Relaxed point defects in TaNb4C4 (I4/m)

Each is one defect in a periodic cell, named by the atoms that it adds and removes. Nearby atoms may have rearranged, and its site needn't be the most stable one. Unless it was free, the lattice is the bulk crystal's, which may come from another functional.

Be in place of one C atom (BeC31Nb32Ta8), relaxed in r2SCAN:
72
Lattice="-6.9982 6.9982 0 6.9982 0 9.0308 13.9963 13.9963 18.0616" pbc="T T T"
C -1.408 4.181 2.263
Nb -4.834 7.752 2.267
Nb 1.342 2.732 4.522
C 0.682 4.903 4.523
C -2.088 6.319 4.516
Ta 0.003 6.998 4.517
Nb -2.737 8.337 4.515
C 4.179 1.411 6.77
Ta 3.496 3.495 6.775
Nb 0.757 4.841 6.778
C 2.828 5.586 6.773
Nb 2.164 7.751 6.766
Nb -0.758 9.17 6.777
C -1.408 11.179 6.77
C 6.325 2.08 9.032
Nb 5.582 4.236 9.032
Nb 2.748 5.652 9.032
C 4.902 6.328 9.032
C 2.091 7.657 9.032
Nb 4.246 8.354 9.032
Nb 1.363 9.669 9.032
Be 0.694 11.899 9.032
C 8.416 2.817 11.298
Nb 7.775 4.833 11.35
Nb 4.85 6.24 11.283
C 4.179 8.411 11.298
Nb 6.24 9.155 11.301
Ta 3.504 10.5 11.266
C 5.593 11.181 11.292
C 2.829 12.593 11.297
Nb 2.153 14.756 11.285
Nb 8.34 9.73 13.542
Nb 5.657 11.255 13.54
C 7.68 11.901 13.541
C 4.91 13.317 13.549
Nb 4.261 15.335 13.549
Nb 9.752 5.663 13.554
C 9.095 7.677 13.551
C 6.322 9.086 13.553
Nb 7.776 11.831 15.745
Nb 11.848 6.24 15.812
C 11.177 8.411 15.797
C 8.416 9.815 15.797
Ta 10.502 10.5 15.829
C 9.828 12.593 15.798
Nb 9.151 14.756 15.81
Nb 6.24 16.154 15.794
C 5.593 18.179 15.803
Ta 13.967 7.094 18.063
C 13.321 9.106 18.063
Nb 12.656 11.254 18.063
Nb 9.819 12.694 18.063
C 11.922 13.339 18.063
C 9.094 14.69 18.063
Nb 11.253 15.364 18.063
Nb 8.354 16.759 18.063
C 7.677 18.909 18.063
Ta 7.001 20.983 18.063
C 15.407 9.821 20.325
Nb 14.753 11.839 20.317
Nb 11.84 13.247 20.324
C 11.177 15.407 20.325
Nb 13.238 16.168 20.318
Ta 10.494 17.491 20.32
C 9.826 19.582 20.322
Nb 16.751 12.662 22.572
Ta 13.999 13.996 22.578
C 16.093 14.675 22.575
C 13.32 16.084 22.573
Nb 12.655 18.253 22.586
Nb 18.838 13.247 24.833
C 15.407 16.819 24.831
